Relaxed crystal structures

Li2Pt (P6/mmm), relaxed in r2SCAN:
{"group": "P6/mmm", "cell": {"a": 4.165, "c": 2.66}, "sites": [["Pt", "1a", 0, 0, 0], ["Li", "2d", "1/3", "2/3", 0.5]]}

YGa2 (P6/mmm), relaxed in r2SCAN:
{"group": "P6/mmm", "cell": {"a": 4.176, "c": 4.135}, "sites": [["Y", "1a", 0, 0, 0], ["Ga", "2d", "1/3", "2/3", 0.5]]}

SrGa2 (P6/mmm), relaxed in r2SCAN:
{"group": "P6/mmm", "cell": {"a": 4.313, "c": 4.78}, "sites": [["Sr", "1a", 0, 0, 0], ["Ga", "2d", "1/3", "2/3", 0.5]]}

ZrBe2 (P63/mmc), relaxed in r2SCAN:
{"group": "P6_3/mmc", "cell": {"a": 3.821, "c": 6.472}, "sites": [["Zr", "2b", 0, 0, 0.25], ["Be", "4f", "1/3", "2/3", 0.4828]]}

AlB2 (P6/mmm), relaxed in PBEsol:
{"group": "P6/mmm", "cell": {"a": 2.997, "c": 3.265}, "sites": [["Al", "1a", 0, 0, 0], ["B", "2d", "1/3", "2/3", 0.5]]}

Li2Pd (P6/mmm), relaxed in r2SCAN:
{"group": "P6/mmm", "cell": {"a": 4.224, "c": 2.682}, "sites": [["Pd", "1a", 0, 0, 0], ["Li", "2d", "1/3", "2/3", 0.5]]}

ThAl2 (P6/mmm), relaxed in PBEsol:
{"group": "P6/mmm", "cell": {"a": 4.403, "c": 4.073}, "sites": [["Th", "1a", 0, 0, 0], ["Al", "2d", "1/3", "2/3", 0.5]]}

Li2Ir (P6/mmm), relaxed in PBEsol:
{"group": "P6/mmm", "cell": {"a": 4.311, "c": 2.423}, "sites": [["Ir", "1a", 0, 0, 0], ["Li", "2d", "1/3", "2/3", 0.5]]}

Li2Ir (P6/mmm), relaxed in r2SCAN:
{"group": "P6/mmm", "cell": {"a": 4.339, "c": 2.425}, "sites": [["Ir", "1a", 0, 0, 0], ["Li", "2d", "1/3", "2/3", 0.5]]}

Li2Rh (P6/mmm), relaxed in r2SCAN:
{"group": "P6/mmm", "cell": {"a": 4.335, "c": 2.441}, "sites": [["Rh", "1a", 0, 0, 0], ["Li", "2d", "1/3", "2/3", 0.5]]}

Li2Rh (P63/mmc), relaxed in r2SCAN:
{"group": "P6_3/mmc", "cell": {"a": 2.707, "c": 13.742}, "sites": [["Rh", "2c", "1/3", "2/3", 0.25], ["Li", "4f", "1/3", "2/3", 0.6009]]}

Li2Rh (R32), relaxed in r2SCAN:
{"group": "R32", "cell": {"a": 4.593, "c": 12.877}, "sites": [["Li", "3a", 0, 0, 0], ["Li", "9e", 0.3212, 0, 0.5], ["Rh", "6c", 0, 0, 0.3313]]}

Li2Rh (I4/mcm), relaxed in r2SCAN:
{"group": "I4/mcm", "cell": {"a": 6.376, "c": 4.803}, "sites": [["Rh", "4a", 0, 0, 0.25], ["Li", "8h", 0.1757, 0.6757, 0]]}
